Relaxed point defects in COS (R3m)

Each is one defect in a periodic cell, named by the atoms that it adds and removes. Nearby atoms may have rearranged, and its site needn't be the most stable one. Unless it was free, the lattice is the bulk crystal's, which may come from another functional.

N in place of one O atom (C16NO15S16, charge -1), loosely relaxed in r2SCAN+rVV10:
48
Lattice="6.0163 -3.4735 7.7605 -6.0163 -3.4735 7.7605 0 -6.947 -7.7605" pbc="T T T"
C 0.005 -6.944 -7.48
N 0.005 -6.94 -6.297
C -2.962 -8.655 -3.88
C 2.963 -8.658 -3.874
C -0.001 -3.526 -3.873
S 0 -6.94 -3.485
O -2.943 -8.643 -2.711
O 2.937 -8.643 -2.705
O -0.002 -3.543 -2.704
C -0.003 -6.942 -1.931
O -0.004 -6.942 -0.758
C -2.994 -5.213 -0.028
C 2.994 -5.213 -0.03
S -3.084 -8.727 0.353
S 3.091 -8.734 0.357
S 0.001 -3.376 0.355
O -0.001 -10.405 1.137
O -2.992 -5.212 1.141
O 2.991 -5.212 1.139
C -3.065 -8.714 1.904
C 3.065 -8.716 1.909
C -0.001 -3.402 1.903
S -0.001 -6.945 2.275
O -3.038 -8.698 3.075
O 3.034 -8.698 3.08
O -0.001 -3.438 3.074
C -0.003 -6.943 3.827
S 0.003 -10.501 4.299
S -3.076 -5.171 4.302
S 3.078 -5.173 4.298
O -0.003 -6.941 4.996
C 0.001 -10.462 5.852
C -3.04 -5.192 5.855
C 3.041 -5.191 5.851
S -3.016 -8.689 6.179
S 3.019 -8.688 6.183
S 0.001 -3.464 6.179
O 0 -10.391 7.017
O -2.976 -5.228 7.02
O 2.978 -5.226 7.017
C 0 -3.461 7.728
S 0.005 -6.953 8.106
C 0.003 -6.948 9.663
S 0.001 -10.46 10.099
S -3.028 -5.2 10.098
S 3.038 -5.194 10.093
O 0.002 -6.946 10.829
S 0.006 -6.955 14.173

N in place of one O atom (C16NO15S16, charge +1), loosely relaxed in r2SCAN+rVV10:
48
Lattice="6.0163 -3.4735 7.7605 -6.0163 -3.4735 7.7605 0 -6.947 -7.7605" pbc="T T T"
N -0.089 -6.871 -6.069
O -3.451 -8.952 -3.056
S -0.292 -7.123 -3.12
O 2.918 -8.642 -2.731
O -0.002 -3.598 -2.741
C -0.514 -7.245 -1.594
S -5.108 -9.927 -0.919
S -3.283 -8.784 -0.436
O -0.729 -7.361 -0.444
C -0.184 -10.404 0.019
C -3.068 -5.37 0.014
C 2.871 -5.287 0.048
S 2.891 -8.687 0.46
S -0.054 -3.541 0.466
C -5.693 -10.169 0.613
O -0.542 -10.216 1.119
O -3.071 -5.778 1.112
C -3.267 -8.837 1.183
O 2.976 -5.217 1.21
C 2.986 -8.665 2.011
C -0.019 -3.499 2.019
O -3.209 -8.844 2.326
S 0.053 -6.922 2.5
O 3.058 -8.651 3.177
O 0.008 -3.467 3.187
C 5.982 -6.986 3.854
C 2.948 -1.766 3.862
C 0.071 -6.904 4.054
S -0.201 -10.277 4.224
S -2.984 -5.461 4.23
S 3.182 -5.121 4.334
O 0.08 -6.893 5.223
C 4.05 -4.643 5.514
C -0.119 -10.198 5.771
C -2.859 -5.439 5.776
S -3.299 -8.862 6.267
S 2.954 -8.349 6.309
S 0.256 -3.687 6.315
O 4.707 -4.284 6.422
O -0.038 -10.158 6.939
O -2.772 -5.4 6.943
S 0.014 -6.945 8.403
S 3.051 -5.17 9.813
C 0.051 -6.909 9.949
S -0.082 -10.325 10.067
S -3.014 -5.349 10.073
O 0.086 -6.878 11.119
C 2.778 -5.342 11.318

N in place of one O atom (C16NO15S16, charge +3), loosely relaxed in r2SCAN+rVV10:
48
Lattice="6.0163 -3.4735 7.7605 -6.0163 -3.4735 7.7605 0 -6.947 -7.7605" pbc="T T T"
C 0.161 -7.054 -6.117
N 0.83 -6.816 -5.185
O -2.69 -8.565 -3.225
O 3.051 -8.586 -2.898
O -0.446 -3.217 -2.671
S -0.181 -7.052 -2.243
C -0.197 -6.505 -0.782
C 0.368 -10.02 -0.319
S -2.965 -8.555 -0.092
O 3.231 -5.682 0.148
S 4.271 -8.674 0.244
S -0.089 -2.908 0.229
O -0.19 -6.077 0.303
O 0.767 -9.444 0.62
O -3.011 -5.064 1.088
C -2.537 -8.683 1.397
C 3.576 -8.732 1.679
C -0.259 -3.243 1.766
O -2.214 -8.793 2.515
O 3.095 -8.748 2.725
O -0.369 -3.509 2.884
S 0.27 -7.058 3.435
S 2.777 -5.089 3.575
S 0.103 -10.523 3.661
C 5.948 -6.803 3.988
S -2.995 -5.139 4.24
C -0.358 -7.218 4.848
C 0.193 -11.245 5.034
C 3.004 -5.035 5.116
S -3.52 -8.763 5.312
C -3.366 -4.961 5.74
O -0.861 -7.334 5.895
O 0.26 -11.786 6.068
S 2.581 -8.672 6.161
S -0.158 -3.826 6.19
O 3.178 -4.99 6.268
C -3.107 -8.979 6.801
O -3.651 -4.826 6.865
C 2.819 -8.6 7.697
S 5.161 -3.951 8.154
S -0.15 -6.941 8.842
S 2.622 -5.322 9.672
S -2.953 -5.366 9.908
S 0.441 -10.425 10.289
C -0.186 -7.053 10.396
C 3.018 -5.193 11.175
C -2.965 -5.229 11.462
O -0.247 -7.149 11.557

N in place of one O atom (C16NO15S16, charge +2, atomic moments summing to 0.7 μB), loosely relaxed in r2SCAN+rVV10:
48
Lattice="6.0163 -3.4735 7.7605 -6.0163 -3.4735 7.7605 0 -6.947 -7.7605" pbc="T T T"
N -0.189 -6.833 -7.115
S -0.461 -6.681 -5.635
C -2.616 -8.546 -3.794
C 0.078 -3.867 -3.801
C 2.7 -8.504 -3.741
O 0.056 -3.743 -2.651
O -2.731 -8.586 -2.643
O 2.687 -8.495 -2.573
C -0.165 -6.839 -2.524
O 0.029 -6.956 -1.415
S -2.902 -8.693 0.578
S 2.788 -8.556 0.555
S 0.061 -3.56 0.575
O 0.049 -10.61 1.437
O 3.196 -5.155 1.437
O -3.154 -5.127 1.354
C -2.846 -8.679 2.13
C 2.766 -8.542 2.108
C 0.08 -3.619 2.128
S -0.068 -6.909 2.158
O -2.823 -8.667 3.299
O 2.778 -8.549 3.279
O 0.084 -3.646 3.296
C -0.009 -6.939 3.71
S -3.155 -5.12 4.442
S -0.012 -10.706 4.494
S 3.239 -5.06 4.497
O 0.036 -6.961 4.877
C -0.011 -10.66 6.047
C -3.163 -5.117 6
C 3.201 -5.081 6.05
S 2.918 -8.63 6.393
S -2.92 -8.651 6.477
S 0.015 -3.565 6.478
O -0.01 -10.655 7.216
O -3.187 -5.104 7.166
O 3.199 -5.081 7.219
C 2.894 -8.618 7.945
S -0.005 -6.945 7.914
C -2.869 -8.635 8.028
C 0.03 -3.618 8.029
C 0.078 -7.007 9.457
S 0.104 -10.911 10.15
S -3.274 -5.056 10.225
S 3.49 -5.053 10.155
O 0.151 -7.06 10.628
S -0.009 -6.948 13.417
C -0.108 -6.884 14.945

One interstitial H atom (C16HO16S16, charge +1), loosely relaxed in r2SCAN+rVV10:
49
Lattice="6.0163 -3.4735 7.7605 -6.0163 -3.4735 7.7605 0 -6.947 -7.7605" pbc="T T T"
C 2.966 -8.65 -3.851
C 0.01 -3.519 -3.863
C -3.128 -8.752 -3.664
S -0.076 -6.993 -3.548
O 2.989 -8.647 -2.683
O 0.021 -3.493 -2.695
O -3.189 -8.786 -2.493
C -0.053 -6.98 -1.991
O -0.049 -6.98 -0.823
C -0.033 -10.438 0.048
C -3.036 -5.239 0.06
C 3.042 -5.193 0.224
S 3.046 -8.734 0.475
S -0.024 -3.427 0.464
O -5.475 -10.099 0.583
S -2.967 -8.669 0.59
H -4.489 -9.538 0.668
O -0.058 -10.426 1.218
O -3.046 -5.272 1.23
O 3.056 -5.183 1.393
C 2.996 -8.687 2.027
C -0.016 -3.493 2.016
C -2.94 -8.638 2.175
S 0.017 -6.949 2.255
O 2.958 -8.652 3.194
O -0.008 -3.544 3.183
O -2.915 -8.612 3.329
C -0.004 -6.953 3.81
S -0.018 -10.409 4.295
S -3.002 -5.233 4.303
S 2.957 -5.244 4.445
O -0.017 -6.956 4.977
C 0.083 -10.609 5.824
C -3.138 -5.037 5.834
C 2.928 -5.256 6
S 2.99 -8.692 6.271
S -0.02 -3.499 6.259
S -2.983 -8.673 6.432
O 0.172 -10.797 6.977
O -3.262 -4.864 6.987
O 2.922 -5.257 7.169
S -0.009 -6.957 8.015
C -0.067 -6.991 9.561
S -0.002 -10.482 10.104
S -3.063 -5.189 10.115
S 2.955 -5.243 10.305
O -0.111 -7.02 10.73
S -0.302 -7.113 13.56
C 0.163 -6.843 14.97

One interstitial H atom (C16HO16S16, charge -1), loosely relaxed in r2SCAN+rVV10:
49
Lattice="6.0163 -3.4735 7.7605 -6.0163 -3.4735 7.7605 0 -6.947 -7.7605" pbc="T T T"
O 0.056 -6.899 -6.659
C 2.999 -8.66 -3.867
S -0.03 -6.916 -3.515
O 0.016 -3.497 -2.783
O 3.011 -8.656 -2.695
O -3.185 -8.626 -2.695
C -0.033 -7.012 -1.962
O -0.034 -7.101 -0.799
C 0.007 -0.072 -0.061
C 2.994 -5.191 0.12
S 2.992 -8.694 0.387
S -2.978 -8.639 0.411
S 0.025 -3.57 0.726
O -0.007 -10.429 1.101
O -3.15 -5.165 1.219
O 3.148 -5.24 1.276
C 2.962 -8.658 1.934
C -2.978 -8.626 1.965
S -0.021 -6.77 2.273
C 0.016 -3.069 2.363
H -0.161 -1.969 2.474
O -2.984 -8.616 3.134
O 2.946 -8.637 3.102
O 0.164 -3.721 3.413
C -0.024 -6.908 3.812
C 2.893 -12.128 3.897
S -0.057 -10.373 4.161
S -2.984 -5.169 4.299
S 2.979 -5.214 4.346
O -0.022 -6.996 4.983
C -0.034 -10.412 5.708
C -2.997 -5.143 5.849
C 2.962 -5.191 5.895
S -0.004 -3.51 6.136
S -3.151 -8.629 6.332
S 3.093 -8.62 6.27
O -0.011 -10.448 6.877
O -2.994 -5.116 7.017
O 2.931 -5.166 7.064
C -0.01 -3.495 7.689
C 2.987 -8.621 7.818
S -0.034 -6.94 8.026
C -0.043 -6.954 9.572
S 0.001 -10.439 10.016
S -3.033 -5.194 10.102
S 2.968 -5.219 10.116
O -0.048 -6.963 10.741
C 0.01 -10.438 11.572
S -0.049 -7.091 13.913

One interstitial H atom (C16HO16S16, atomic moments summing to 0.6 μB), loosely relaxed in r2SCAN+rVV10:
49
Lattice="6.0163 -3.4735 7.7605 -6.0163 -3.4735 7.7605 0 -6.947 -7.7605" pbc="T T T"
O -0.023 -7.089 -6.722
C 2.987 -8.648 -3.85
C -0.008 -3.54 -3.789
S -0.021 -6.947 -3.648
O -3.031 -8.62 -2.667
O 2.975 -8.633 -2.681
O 0.002 -3.561 -2.62
C -0.021 -6.961 -2.098
O -0.021 -6.964 -0.93
C -0.013 -10.329 0.111
S -3.046 -8.672 0.41
S 3.013 -8.676 0.395
S -0.023 -4.085 0.78
O -3.29 -5.223 1.19
O 3.244 -5.229 1.196
O -0.018 -10.266 1.28
C 2.925 -8.621 1.943
C -2.964 -8.617 1.957
S -0.005 -6.768 2.067
H -0.087 -2.264 2.207
C -0.031 -3.37 2.337
O -2.9 -8.573 3.124
O 2.855 -8.577 3.109
O 0.007 -3.877 3.448
C -0.001 -6.672 3.626
C 2.972 -12.111 3.925
S -0.026 -10.317 4.33
S -3.119 -5.163 4.315
S 3.112 -5.17 4.335
O 0.001 -6.679 4.791
C -0.029 -10.368 5.879
C -3.128 -5.179 5.865
C 3.115 -5.192 5.885
S 2.939 -8.651 6.238
S -2.982 -8.647 6.245
S -0.005 -3.47 6.321
O -0.032 -10.405 7.048
O -3.136 -5.192 7.035
O 3.122 -5.208 7.055
C -2.865 -8.678 7.791
C 2.821 -8.677 7.785
S -0.02 -6.797 8.038
C -0.023 -6.885 9.589
S -3.01 -5.187 10.121
S 2.948 -5.178 10.135
S -0.02 -10.465 10.181
O -0.023 -6.944 10.756
S -0.011 -6.884 13.845
C -0.017 -6.998 15.393

B in place of one C atom (BC15O16S16, atomic moments summing to 0.6 μB), loosely relaxed in r2SCAN+rVV10:
48
Lattice="6.0163 -3.4735 7.7605 -6.0163 -3.4735 7.7605 0 -6.947 -7.7605" pbc="T T T"
B 0.003 -6.976 -7.212
O -0.002 -6.626 -6.044
S -0.005 -6.852 -3.228
O -3.057 -8.721 -2.758
O 3.045 -8.712 -2.759
O 0.008 -3.339 -2.838
C -0.004 -6.846 -1.679
O -0.004 -6.826 -0.507
C -0.002 -10.367 -0.107
C -2.932 -5.204 -0.03
C 2.935 -5.195 -0.042
S -0.004 -3.327 0.113
S -3.035 -8.703 0.348
S 3.033 -8.7 0.355
O -0.006 -10.426 1.06
O -2.844 -5.159 1.135
O 2.847 -5.137 1.123
C -0.001 -3.26 1.672
C -3.074 -8.701 1.898
C 3.072 -8.702 1.906
S 0.006 -6.967 2.451
O 0.002 -3.218 2.835
O -3.089 -8.694 3.067
O 3.089 -8.698 3.074
C 0.011 -7.001 4.001
S 0.001 -10.446 4.17
S -2.918 -5.22 4.235
S 2.935 -5.211 4.233
O 0.014 -7.026 5.17
C 0 -10.565 5.714
C -2.82 -5.273 5.783
C 2.828 -5.265 5.781
S 0.003 -3.334 6.104
S -2.978 -8.738 6.174
S 2.981 -8.734 6.183
O 0 -10.655 6.88
O -2.741 -5.319 6.949
O 2.743 -5.311 6.946
S 0.009 -7.006 8.272
C 0.006 -6.994 9.825
S -0.002 -10.344 9.965
S -2.911 -5.2 10.042
S 2.918 -5.195 10.044
O 0.004 -6.986 10.995
C 0.003 -10.31 11.513
C -2.948 -5.219 11.593
C 2.945 -5.223 11.594
S 0.009 -7.473 14.427

B in place of one C atom (BC15O16S16, charge +1), loosely relaxed in r2SCAN+rVV10:
48
Lattice="6.0163 -3.4735 7.7605 -6.0163 -3.4735 7.7605 0 -6.947 -7.7605" pbc="T T T"
O 0.218 -6.683 -6.466
S -0.081 -7.001 -3.486
C -0.292 -6.888 -1.957
O -0.456 -6.778 -0.802
C 2.593 -5.1 -0.035
C 0.208 -10.458 0.171
S -2.669 -8.902 0.404
S 3 -8.574 0.392
S -0.084 -3.306 0.357
O -2.936 -5.391 1.129
O 2.685 -5.142 1.131
O 0.246 -10.505 1.339
C -2.978 -8.795 1.921
C 2.926 -8.744 1.934
C -0.07 -3.441 1.905
S -0.004 -7.047 2.265
O 2.849 -8.88 3.092
O -3.193 -8.712 3.065
O -0.063 -3.543 3.069
C -2.901 -2.05 3.509
C -0.102 -7.9 3.553
C -2.644 -11.767 3.743
S -2.534 -5.533 4.328
S 2.686 -5.275 4.251
O -0.183 -8.554 4.523
O -2.912 -2.247 4.668
O -2.284 -11.446 4.813
O -5.951 -5.873 5.095
C 3.247 -4.956 5.655
C -2.993 -5.204 5.77
S 1.073 -11.479 5.925
S 2.558 -8.716 6.216
S -3.524 -8.528 6.18
S 0.157 -3.458 6.379
C -0.1 -10.539 6.572
O 3.684 -4.693 6.713
O -3.343 -4.957 6.859
O -0.87 -9.91 7.132
C 2.867 -8.796 7.747
B 0.154 -13.513 7.854
S -0.192 -6.877 8.082
C -0.05 -6.771 9.627
S 3.127 -5.264 9.748
S -3.108 -5.234 10.089
S -0.109 -10.419 10.365
O 0.064 -6.682 10.788
C -0.002 -9.801 11.779
S -0.082 -6.278 13.88

P in place of one C atom (C15O16PS16, charge +1), loosely relaxed in r2SCAN+rVV10:
48
Lattice="6.0157 -3.4732 7.7619 -6.0157 -3.4732 7.7619 0 -6.9464 -7.7619" pbc="T T T"
O -0.251 -6.644 -6.388
C 3.023 -8.687 -3.855
S 0.01 -6.932 -3.389
O -3.08 -8.689 -2.722
O 3.043 -8.696 -2.682
O -0.021 -3.377 -2.684
C 0.068 -6.975 -1.839
O 0.124 -7.012 -0.671
C 0.069 -10.359 0.001
P 5.357 -9.983 -0.013
C 3.005 -5.302 -0.01
S 3.318 -8.895 0.074
C -2.976 -5.218 0.056
S -3.083 -8.734 0.404
S 0.005 -3.329 0.429
O 0.159 -10.307 1.168
O 2.999 -5.405 1.157
O -2.97 -5.21 1.224
C 3.287 -8.842 1.685
C -3.061 -8.703 1.957
C -0.007 -3.397 1.982
S 0.016 -6.958 2.365
O 3.22 -8.781 2.826
O -3.035 -8.679 3.124
O -0.012 -3.454 3.148
C -0.007 -6.938 3.919
S 0.031 -10.347 4.28
S 2.955 -5.265 4.253
S -3.028 -5.18 4.343
O -0.022 -6.923 5.086
C -0.018 -10.453 5.822
C 2.969 -5.194 5.799
C -3.047 -5.178 5.896
S -2.999 -8.661 6.205
S -0.029 -3.473 6.217
S 3.031 -8.7 6.265
O -0.073 -10.568 6.989
O 2.998 -5.109 6.969
O -3.063 -5.175 7.065
S -0.03 -6.916 8.129
C -0.019 -6.893 9.678
S 0.091 -10.27 10.122
S 2.975 -5.304 10.082
S -3.018 -5.201 10.123
O -0.011 -6.874 10.848
C 2.96 -5.248 11.635
C 0.028 -10.307 11.673
S -0.186 -6.891 13.75

P in place of one C atom (C15O16PS16, charge -1), loosely relaxed in r2SCAN+rVV10:
48
Lattice="6.0157 -3.4732 7.7619 -6.0157 -3.4732 7.7619 0 -6.9464 -7.7619" pbc="T T T"
O 0.083 -7.342 -6.256
C -0.016 -3.549 -3.888
C 3.009 -8.669 -3.815
S 0.01 -6.992 -3.521
O -2.994 -8.626 -2.675
O -0.004 -3.614 -2.72
O 2.991 -8.651 -2.646
C -0.014 -6.956 -1.967
O -0.024 -6.931 -0.795
S -0.005 -3.441 0.324
S -2.92 -8.644 0.416
S 2.841 -8.649 0.446
O -0.058 -10.498 1.075
O -3.021 -5.166 1.176
O 3.013 -5.15 1.163
C -0.006 -3.435 1.872
C -2.922 -8.64 1.97
C 2.838 -8.628 1.998
S -0.031 -6.857 2.243
O -0.006 -3.437 3.044
O -2.919 -8.634 3.141
O 2.836 -8.612 3.169
C -0.013 -6.909 3.794
C 3.006 -12.118 3.918
S -0.017 -10.467 4.185
S -3.072 -5.182 4.317
S 3.074 -5.173 4.308
O 0.004 -6.945 4.963
C -0.006 -10.354 5.73
C -2.982 -5.207 5.865
C 3.003 -5.167 5.859
S -0.003 -3.452 6.119
S -3.046 -8.684 6.202
S 3.036 -8.652 6.219
O 0.003 -10.234 6.891
O -2.876 -5.242 7.027
O 2.918 -5.178 7.024
C -0.034 -3.511 7.669
C -3.022 -8.648 7.757
C 3.014 -8.643 7.77
S 0.014 -6.959 8.015
P -0.023 -13.312 8.135
C 0.009 -6.976 9.566
S -0.033 -10.47 10.082
S 3.01 -5.186 10.131
S -3.007 -5.207 10.158
O 0.007 -6.992 10.732
S 0.036 -7.116 14.068

P in place of one C atom (C15O16PS16, atomic moments summing to 0.6 μB), loosely relaxed in r2SCAN+rVV10:
48
Lattice="6.0157 -3.4732 7.7619 -6.0157 -3.4732 7.7619 0 -6.9464 -7.7619" pbc="T T T"
O 0.25 -6.815 -6.304
C 3.036 -8.695 -3.82
S 0.047 -6.915 -3.415
O -2.98 -8.62 -2.771
O 3.039 -8.706 -2.65
O -0.044 -3.445 -2.682
C 0.022 -6.914 -1.863
O 0.01 -6.908 -0.693
C -0.011 -10.402 -0.011
C -2.993 -5.205 0.026
S -3.046 -8.687 0.345
S 3.105 -8.722 0.41
S -0.027 -3.345 0.38
O 2.968 -5.151 1.106
O -0.01 -10.428 1.158
O -2.979 -5.181 1.195
C -3.047 -8.679 1.896
C -0.032 -3.387 1.936
C 3.073 -8.699 1.965
S -0.007 -6.941 2.301
O -3.039 -8.667 3.066
O 3.032 -8.669 3.131
O -0.034 -3.434 3.101
C 3.008 -12.114 3.824
C -0.009 -6.933 3.853
C 5.996 -6.903 3.911
S 2.977 -5.209 4.184
S 0.006 -10.415 4.276
S -3.038 -5.163 4.318
O -0.008 -6.926 5.021
C 2.937 -5.226 5.733
C -0.027 -10.413 5.828
C -2.99 -5.211 5.868
S -3.027 -8.678 6.147
S 3.01 -8.704 6.238
S -0.011 -3.421 6.2
O 2.904 -5.239 6.903
O -0.057 -10.41 6.996
O -2.948 -5.254 7.035
C -3.038 -8.648 7.698
P 5.578 -3.721 7.97
S 0.002 -6.953 8.063
C 0.017 -6.916 9.615
S 2.964 -5.199 10.034
S 0.01 -10.363 10.123
S -2.986 -5.206 10.153
O 0.032 -6.886 10.782
S 0.063 -6.909 13.916

P in place of one C atom (C15O16PS16, charge +1), loosely relaxed in HSE06:
48
Lattice="6.0157 -3.4732 7.7619 -6.0157 -3.4732 7.7619 0 -6.9464 -7.7619" pbc="T T T"
O -0.267 -6.666 -6.355
C 3.013 -8.68 -3.863
S 0.003 -6.924 -3.376
O -3.079 -8.674 -2.72
O 3.035 -8.692 -2.697
O -0.03 -3.389 -2.685
C 0.069 -6.969 -1.834
O 0.132 -7.008 -0.674
C 0.079 -10.35 -0.013
P 5.338 -9.987 0.031
C 3.002 -5.312 -0.024
S 3.364 -8.91 0.087
C -2.977 -5.214 0.056
S -3.06 -8.726 0.413
S 0.015 -3.355 0.435
O 0.191 -10.288 1.144
O 2.996 -5.44 1.133
O -2.973 -5.204 1.216
C 3.305 -8.846 1.698
C -3.044 -8.695 1.96
C 0 -3.414 1.981
S 0.017 -6.957 2.368
O 3.214 -8.772 2.827
O -3.026 -8.672 3.12
O -0.009 -3.464 3.141
C -0.013 -6.934 3.914
S 2.946 -5.285 4.241
S 0.038 -10.324 4.269
S -3.027 -5.182 4.339
O -0.034 -6.918 5.075
C -0.004 -10.422 5.805
C 2.955 -5.221 5.782
C -3.048 -5.178 5.886
S -3.002 -8.644 6.201
S -0.045 -3.474 6.212
S 3.036 -8.701 6.271
O 2.978 -5.145 6.944
O -0.053 -10.528 6.965
O -3.07 -5.172 7.047
S -0.037 -6.921 8.145
C -0.029 -6.898 9.689
S 0.081 -10.278 10.134
S 2.976 -5.297 10.097
S -3.031 -5.191 10.121
O -0.022 -6.878 10.852
C 2.961 -5.236 11.644
C 0.017 -10.319 11.679
S -0.185 -6.88 13.815

P in place of one C atom (C15O16PS16, atomic moments summing to 0.6 μB), loosely relaxed in HSE06:
48
Lattice="6.0157 -3.4732 7.7619 -6.0157 -3.4732 7.7619 0 -6.9464 -7.7619" pbc="T T T"
O 0.244 -6.816 -6.307
C 3.034 -8.695 -3.822
S 0.048 -6.916 -3.408
O -2.973 -8.619 -2.776
O 3.035 -8.705 -2.66
O -0.043 -3.444 -2.687
C 0.022 -6.917 -1.863
O 0.011 -6.912 -0.7
C -0.01 -10.401 -0.007
C -2.993 -5.205 0.027
S -3.032 -8.681 0.352
S 3.11 -8.726 0.418
S -0.023 -3.338 0.387
O 2.963 -5.156 1.098
O -0.007 -10.425 1.154
O -2.98 -5.182 1.188
C -3.038 -8.677 1.896
C -0.025 -3.401 1.936
C 3.06 -8.689 1.967
S -0.01 -6.943 2.311
O -3.035 -8.667 3.058
O 3.026 -8.666 3.125
O -0.031 -3.442 3.095
C 3.013 -12.115 3.826
C -0.01 -6.933 3.856
C 5.996 -6.902 3.913
S 2.977 -5.207 4.184
S 0.004 -10.411 4.285
S -3.036 -5.166 4.318
O -0.011 -6.927 5.017
C 2.934 -5.226 5.727
C -0.025 -10.405 5.83
C -2.993 -5.21 5.863
S -3.026 -8.68 6.154
S 3.008 -8.705 6.244
S -0.014 -3.42 6.21
O 2.901 -5.238 6.89
O -0.054 -10.4 6.991
O -2.958 -5.25 7.023
C -3.039 -8.651 7.698
P 5.584 -3.717 7.97
S -0.002 -6.956 8.072
C 0.018 -6.918 9.617
S 2.968 -5.199 10.042
S 0.009 -10.361 10.131
S -2.987 -5.206 10.158
O 0.034 -6.887 10.777
S 0.055 -6.922 13.92

P in place of one C atom (C15O16PS16, charge -1), loosely relaxed in HSE06:
48
Lattice="6.0157 -3.4732 7.7619 -6.0157 -3.4732 7.7619 0 -6.9464 -7.7619" pbc="T T T"
O 0.064 -7.344 -6.252
C -0.013 -3.547 -3.894
C 3.015 -8.671 -3.815
S 0.006 -7.001 -3.519
O 2.991 -8.653 -2.653
O -2.993 -8.63 -2.678
O -0.002 -3.615 -2.734
C -0.013 -6.95 -1.972
O -0.024 -6.925 -0.807
S -0.005 -3.451 0.336
S 2.858 -8.652 0.446
S -2.931 -8.648 0.426
O -0.051 -10.511 1.066
O -3.03 -5.168 1.171
O 3.02 -5.157 1.157
C -0.006 -3.435 1.876
C -2.924 -8.639 1.969
C 2.849 -8.627 1.988
S -0.03 -6.853 2.26
O -0.006 -3.428 3.041
O -2.923 -8.632 3.132
O 2.851 -8.61 3.151
C -0.012 -6.905 3.803
C 3.003 -12.122 3.922
S -0.015 -10.474 4.184
S -3.079 -5.177 4.32
S 3.08 -5.172 4.315
O 0.003 -6.944 4.964
C -0.005 -10.356 5.726
C -2.994 -5.196 5.864
C 3.007 -5.167 5.86
S -0.004 -3.451 6.124
S -3.043 -8.682 6.214
S 3.032 -8.653 6.227
O 0.002 -10.236 6.88
O -2.892 -5.227 7.02
O 2.92 -5.176 7.017
C -0.03 -3.517 7.668
C -3.017 -8.652 7.757
C 3.007 -8.646 7.771
S 0.01 -6.963 8.021
P -0.021 -13.309 8.142
C 0.009 -6.982 9.57
S -0.027 -10.469 10.085
S 3.001 -5.187 10.14
S -2.998 -5.208 10.165
O 0.008 -7 10.728
S 0.031 -7.092 14.077

One O vacancy (C16O15S16, charge -1, atomic moments summing to 0.5 μB), loosely relaxed in r2SCAN+rVV10:
47
Lattice="6.0157 -3.4732 7.7619 -6.0157 -3.4732 7.7619 0 -6.9464 -7.7619" pbc="T T T"
C -0.159 -7.046 -7.519
C -2.915 -8.625 -3.873
S 0.056 -6.932 -3.908
C 3.006 -8.681 -3.826
C -0.003 -3.484 -3.831
O -2.938 -8.629 -2.702
O 2.985 -8.592 -2.66
O 0.061 -3.532 -2.665
C 0.019 -6.943 -2.352
O -0.01 -6.952 -1.182
S 2.979 -8.665 0.442
S 0.001 -3.449 0.481
S -3.427 -8.943 0.604
O -0.125 -10.396 1.147
O -3.051 -5.26 1.139
O 2.999 -5.174 1.21
C 2.912 -8.624 1.986
C 0.014 -3.572 2.024
C -3.046 -8.726 2.089
S -0.016 -6.946 2.07
O -2.77 -8.568 3.221
O 2.857 -8.598 3.155
O 0.02 -3.673 3.191
C -0.043 -6.969 3.625
S 0.019 -10.526 4.262
S -3.074 -5.151 4.265
S 3.153 -5.12 4.494
O -0.077 -6.996 4.792
C 0.037 -10.483 5.811
C -3.044 -5.152 5.815
C 3.401 -4.986 6.083
S -2.965 -8.658 6.249
S 3.001 -8.55 6.187
S 0.105 -3.565 6.199
O 0.052 -10.432 6.978
O -3.009 -5.159 6.983
O 3.072 -5.197 7.211
C 2.982 -8.656 7.733
C -0.029 -3.497 7.744
C -2.995 -8.652 7.804
S 0.024 -6.93 8.009
C 0.094 -6.909 9.554
S -0.061 -10.392 10.147
S -2.99 -5.293 10.149
S 3.14 -5.14 10.099
O 0.156 -6.89 10.719
S -0.373 -7.147 14.211

One O vacancy (C16O15S16, charge +1, atomic moments summing to 0.6 μB), loosely relaxed in r2SCAN+rVV10:
47
Lattice="6.0157 -3.4732 7.7619 -6.0157 -3.4732 7.7619 0 -6.9464 -7.7619" pbc="T T T"
C -2.98 -8.676 -3.865
S 0.005 -6.959 -3.528
O 3.049 -8.757 -2.737
O -2.959 -8.677 -2.692
O -0.039 -3.411 -2.723
C -0.122 -7.021 -1.981
O -0.237 -7.081 -0.82
C -4.867 -9.729 -0.099
C -0.18 -10.352 -0.012
C -3.03 -5.419 -0.041
C 2.957 -5.233 0.033
S -3.29 -8.853 0.076
S 2.986 -8.743 0.431
S -0.073 -3.459 0.454
O -0.414 -10.238 1.131
O -3.05 -5.685 1.101
O 2.985 -5.22 1.2
C -3.206 -8.787 1.711
C 2.965 -8.705 1.983
C -0.045 -3.498 2.006
S -0.012 -6.959 2.369
O -3.032 -8.68 2.835
O 2.953 -8.679 3.151
O -0.027 -3.525 3.175
C -0.041 -6.964 3.922
C 5.958 -6.936 3.873
C 2.996 -1.791 3.859
S -0.032 -10.443 4.281
S -3.054 -5.244 4.259
S 2.958 -5.249 4.292
O -0.06 -6.971 5.09
C 0.004 -10.306 5.831
C -2.934 -5.254 5.803
C 3.124 -5.148 5.832
S -3.102 -8.725 6.243
S 3.003 -8.575 6.203
S 0.091 -3.541 6.229
O 0.048 -10.219 6.997
O -2.835 -5.245 6.969
O 3.258 -5.067 6.99
S 0.074 -6.916 8.299
C 0 -6.95 9.844
S -0.079 -10.455 10.078
S -3.072 -5.252 10.063
S 2.996 -5.207 10.113
O -0.054 -6.974 11.013
S 0.436 -6.681 14.125
